Relaxed surfaces of NiCu (R-3m)

Miller indices refer to the conventional cell with roughly a = 2.5 Å, c = 12.2 Å. A slab's termination, or an adsorbate's site, needn't be the most stable one. Unless it was free, the lattice is the bulk crystal's, which may come from another functional.

A (01-12) slab (10 Cu and 10 Ni atoms), relaxed in r2SCAN:
20
Lattice="2.4808 0 0 0 8.6499 0 0 0 22.2489" pbc="T T F"
Cu 0 1.416 7.031
Cu 0 5.741 7.031
Ni 1.24 3.562 7.127
Ni 1.24 7.887 7.127
Cu 1.24 0.759 9.088
Ni 0 2.915 9.098
Cu 1.24 5.084 9.088
Ni 0 7.239 9.098
Cu 0 0.028 11.124
Ni 1.24 2.19 11.124
Cu 0 4.353 11.124
Ni 1.24 6.515 11.124
Ni 0 1.466 13.151
Cu 1.24 3.622 13.161
Ni 0 5.791 13.151
Cu 1.24 7.947 13.161
Ni 1.24 0.819 15.122
Ni 1.24 5.144 15.122
Cu 0 2.964 15.218
Cu 0 7.289 15.218

A (01-12) slab with H added as an adsorbate (30 Cu, 1 H and 30 Ni atoms, net moment 0.9 μB), relaxed in r2SCAN with the first 36 atoms held:
61
Lattice="7.4425 0 0 0 8.6499 0 0 0 22.2489" pbc="T T F"
Cu 0 1.416 5.781
Cu 2.481 1.416 5.781
Cu 4.962 1.416 5.781
Cu 0 5.741 5.781
Cu 2.481 5.741 5.781
Cu 4.962 5.741 5.781
Ni 1.24 3.562 5.877
Ni 3.721 3.562 5.877
Ni 6.202 3.562 5.877
Ni 1.24 7.887 5.877
Ni 3.721 7.887 5.877
Ni 6.202 7.887 5.877
Cu 1.24 0.759 7.838
Cu 3.721 0.759 7.838
Cu 6.202 0.759 7.838
Ni 0 2.915 7.848
Ni 2.481 2.915 7.848
Ni 4.962 2.915 7.848
Cu 1.24 5.084 7.838
Cu 3.721 5.084 7.838
Cu 6.202 5.084 7.838
Ni 0 7.239 7.848
Ni 2.481 7.239 7.848
Ni 4.962 7.239 7.848
Cu 0 0.028 9.874
Cu 2.481 0.028 9.874
Cu 4.962 0.028 9.874
Ni 1.24 2.19 9.874
Ni 3.721 2.19 9.874
Ni 6.202 2.19 9.874
Cu 0 4.353 9.874
Cu 2.481 4.353 9.874
Cu 4.962 4.353 9.874
Ni 1.24 6.515 9.874
Ni 3.721 6.515 9.874
Ni 6.202 6.515 9.874
Ni 0 1.472 11.891
Ni 2.475 1.47 11.901
Ni 4.968 1.47 11.901
Cu 1.239 3.625 11.912
Cu 3.721 3.621 11.908
Cu 6.203 3.625 11.912
Ni 0 5.805 11.913
Ni 2.48 5.794 11.902
Ni 4.962 5.794 11.902
Cu 1.241 7.952 11.909
Cu 3.721 7.954 11.904
Cu 6.202 7.952 11.909
Ni 1.248 0.809 13.881
Ni 3.721 0.819 13.856
Ni 6.195 0.809 13.881
Ni 1.241 5.14 13.877
Ni 3.721 5.132 13.875
Ni 6.201 5.14 13.877
Cu 0 2.962 13.965
Cu 2.48 2.957 13.962
Cu 4.962 2.957 13.962
Cu 0 7.284 14.008
Cu 2.49 7.279 13.958
Cu 4.952 7.279 13.958
H 0 0.232 14.812

A (01-12) slab with H added as an adsorbate (30 Cu, 1 H and 30 Ni atoms, net moment 0.9 μB), relaxed in r2SCAN with the first 36 atoms held:
61
Lattice="7.4425 0 0 0 8.6499 0 0 0 22.2489" pbc="T T F"
Cu 0 1.416 5.781
Cu 2.481 1.416 5.781
Cu 4.962 1.416 5.781
Cu 0 5.741 5.781
Cu 2.481 5.741 5.781
Cu 4.962 5.741 5.781
Ni 1.24 3.562 5.877
Ni 3.721 3.562 5.877
Ni 6.202 3.562 5.877
Ni 1.24 7.887 5.877
Ni 3.721 7.887 5.877
Ni 6.202 7.887 5.877
Cu 1.24 0.759 7.838
Cu 3.721 0.759 7.838
Cu 6.202 0.759 7.838
Ni 0 2.915 7.848
Ni 2.481 2.915 7.848
Ni 4.962 2.915 7.848
Cu 1.24 5.084 7.838
Cu 3.721 5.084 7.838
Cu 6.202 5.084 7.838
Ni 0 7.239 7.848
Ni 2.481 7.239 7.848
Ni 4.962 7.239 7.848
Cu 0 0.028 9.874
Cu 2.481 0.028 9.874
Cu 4.962 0.028 9.874
Ni 1.24 2.19 9.874
Ni 3.721 2.19 9.874
Ni 6.202 2.19 9.874
Cu 0 4.353 9.874
Cu 2.481 4.353 9.874
Cu 4.962 4.353 9.874
Ni 1.24 6.515 9.874
Ni 3.721 6.515 9.874
Ni 6.202 6.515 9.874
Ni 0 1.472 11.886
Ni 2.478 1.471 11.893
Ni 4.964 1.471 11.893
Cu 1.236 3.622 11.92
Cu 3.721 3.624 11.907
Cu 6.207 3.622 11.92
Ni 0 5.799 11.902
Ni 2.48 5.793 11.9
Ni 4.963 5.793 11.9
Cu 1.241 7.955 11.915
Cu 3.721 7.951 11.906
Cu 6.201 7.955 11.915
Ni 1.244 0.826 13.883
Ni 3.721 0.82 13.851
Ni 6.199 0.826 13.883
Ni 1.239 5.147 13.874
Ni 3.721 5.149 13.873
Ni 6.203 5.147 13.874
Cu 0 2.969 14.011
Cu 2.491 2.971 13.962
Cu 4.952 2.971 13.962
Cu 0 7.289 13.973
Cu 2.482 7.293 13.963
Cu 4.961 7.293 13.963
H 0 1.33 14.835

A (01-12) slab with H added as an adsorbate (30 Cu, 1 H and 30 Ni atoms, net moment 0.7 μB), relaxed in r2SCAN with the first 36 atoms held:
61
Lattice="7.4425 0 0 0 8.6499 0 0 0 22.2489" pbc="T T F"
Cu 0 1.416 5.781
Cu 2.481 1.416 5.781
Cu 4.962 1.416 5.781
Cu 0 5.741 5.781
Cu 2.481 5.741 5.781
Cu 4.962 5.741 5.781
Ni 1.24 3.562 5.877
Ni 3.721 3.562 5.877
Ni 6.202 3.562 5.877
Ni 1.24 7.887 5.877
Ni 3.721 7.887 5.877
Ni 6.202 7.887 5.877
Cu 1.24 0.759 7.838
Cu 3.721 0.759 7.838
Cu 6.202 0.759 7.838
Ni 0 2.915 7.848
Ni 2.481 2.915 7.848
Ni 4.962 2.915 7.848
Cu 1.24 5.084 7.838
Cu 3.721 5.084 7.838
Cu 6.202 5.084 7.838
Ni 0 7.239 7.848
Ni 2.481 7.239 7.848
Ni 4.962 7.239 7.848
Cu 0 0.028 9.874
Cu 2.481 0.028 9.874
Cu 4.962 0.028 9.874
Ni 1.24 2.19 9.874
Ni 3.721 2.19 9.874
Ni 6.202 2.19 9.874
Cu 0 4.353 9.874
Cu 2.481 4.353 9.874
Cu 4.962 4.353 9.874
Ni 1.24 6.515 9.874
Ni 3.721 6.515 9.874
Ni 6.202 6.515 9.874
Ni 0.001 1.474 11.91
Ni 2.48 1.474 11.91
Ni 4.962 1.469 11.903
Cu 1.24 3.626 11.897
Cu 3.714 3.623 11.917
Cu 6.209 3.623 11.917
Ni 0.004 5.799 11.894
Ni 2.477 5.799 11.894
Ni 4.962 5.787 11.903
Cu 1.24 7.95 11.907
Cu 3.722 7.947 11.909
Cu 6.201 7.947 11.909
Ni 1.24 0.784 13.874
Ni 3.72 0.812 13.872
Ni 6.203 0.812 13.872
Ni 1.24 5.102 13.878
Ni 3.736 5.146 13.865
Ni 6.187 5.146 13.865
Cu 0.003 2.95 14.011
Cu 2.477 2.95 14.011
Cu 4.962 2.955 13.961
Cu 0.003 7.268 13.956
Cu 2.478 7.268 13.956
Cu 4.962 7.291 13.968
H 1.24 3.858 14.906

A (01-12) slab with S added as an adsorbate (30 Cu, 30 Ni and 1 S atoms, net moment 1.6 μB), relaxed in r2SCAN with the first 36 atoms held:
61
Lattice="7.4425 0 0 0 8.6499 0 0 0 22.2489" pbc="T T F"
Cu 0 1.416 5.781
Cu 2.481 1.416 5.781
Cu 4.962 1.416 5.781
Cu 0 5.741 5.781
Cu 2.481 5.741 5.781
Cu 4.962 5.741 5.781
Ni 1.24 3.562 5.877
Ni 3.721 3.562 5.877
Ni 6.202 3.562 5.877
Ni 1.24 7.887 5.877
Ni 3.721 7.887 5.877
Ni 6.202 7.887 5.877
Cu 1.24 0.759 7.838
Cu 3.721 0.759 7.838
Cu 6.202 0.759 7.838
Ni 0 2.915 7.848
Ni 2.481 2.915 7.848
Ni 4.962 2.915 7.848
Cu 1.24 5.084 7.838
Cu 3.721 5.084 7.838
Cu 6.202 5.084 7.838
Ni 0 7.239 7.848
Ni 2.481 7.239 7.848
Ni 4.962 7.239 7.848
Cu 0 0.028 9.874
Cu 2.481 0.028 9.874
Cu 4.962 0.028 9.874
Ni 1.24 2.19 9.874
Ni 3.721 2.19 9.874
Ni 6.202 2.19 9.874
Cu 0 4.353 9.874
Cu 2.481 4.353 9.874
Cu 4.962 4.353 9.874
Ni 1.24 6.515 9.874
Ni 3.721 6.515 9.874
Ni 6.202 6.515 9.874
Ni 0 1.477 11.884
Ni 2.481 1.474 11.886
Ni 4.961 1.474 11.886
Cu 1.238 3.621 11.908
Cu 3.721 3.626 11.901
Cu 6.205 3.621 11.908
Ni 0 5.812 11.917
Ni 2.478 5.798 11.901
Ni 4.965 5.798 11.901
Cu 1.235 7.966 11.925
Cu 3.721 7.956 11.905
Cu 6.207 7.966 11.925
Ni 3.721 0.827 13.834
Ni 1.298 0.825 13.908
Ni 6.145 0.825 13.908
Ni 1.247 5.111 13.869
Ni 3.721 5.132 13.875
Ni 6.195 5.111 13.869
Cu 0 2.957 13.975
Cu 2.491 2.964 13.954
Cu 4.951 2.964 13.954
Cu 0 7.216 14.04
Cu 2.495 7.268 13.961
Cu 4.948 7.268 13.961
S 0 0.279 15.476

A (01-12) slab with S added as an adsorbate (30 Cu, 30 Ni and 1 S atoms, net moment 1.4 μB), relaxed in r2SCAN with the first 36 atoms held:
61
Lattice="7.4425 0 0 0 8.6499 0 0 0 22.2489" pbc="T T F"
Cu 0 1.416 5.781
Cu 2.481 1.416 5.781
Cu 4.962 1.416 5.781
Cu 0 5.741 5.781
Cu 2.481 5.741 5.781
Cu 4.962 5.741 5.781
Ni 1.24 3.562 5.877
Ni 3.721 3.562 5.877
Ni 6.202 3.562 5.877
Ni 1.24 7.887 5.877
Ni 3.721 7.887 5.877
Ni 6.202 7.887 5.877
Cu 1.24 0.759 7.838
Cu 3.721 0.759 7.838
Cu 6.202 0.759 7.838
Ni 0 2.915 7.848
Ni 2.481 2.915 7.848
Ni 4.962 2.915 7.848
Cu 1.24 5.084 7.838
Cu 3.721 5.084 7.838
Cu 6.202 5.084 7.838
Ni 0 7.239 7.848
Ni 2.481 7.239 7.848
Ni 4.962 7.239 7.848
Cu 0 0.028 9.874
Cu 2.481 0.028 9.874
Cu 4.962 0.028 9.874
Ni 1.24 2.19 9.874
Ni 3.721 2.19 9.874
Ni 6.202 2.19 9.874
Cu 0 4.353 9.874
Cu 2.481 4.353 9.874
Cu 4.962 4.353 9.874
Ni 1.24 6.515 9.874
Ni 3.721 6.515 9.874
Ni 6.202 6.515 9.874
Ni 0 1.486 11.906
Ni 2.478 1.467 11.9
Ni 4.964 1.467 11.9
Cu 1.24 3.636 11.917
Cu 3.721 3.624 11.899
Cu 6.202 3.636 11.917
Ni 0 5.799 11.876
Ni 2.48 5.797 11.881
Ni 4.962 5.797 11.881
Cu 1.227 7.944 11.93
Cu 3.721 7.948 11.903
Cu 6.215 7.944 11.93
Ni 3.721 5.144 13.825
Ni 1.237 0.825 13.872
Ni 3.721 0.817 13.879
Ni 6.206 0.825 13.872
Ni 1.318 5.128 13.896
Ni 6.124 5.128 13.896
Cu 0 2.971 14.013
Cu 2.492 2.951 13.96
Cu 4.95 2.951 13.96
Cu 2.495 7.302 13.956
Cu 4.947 7.302 13.956
Cu 0 7.299 14.086
S 0 5.457 15.489
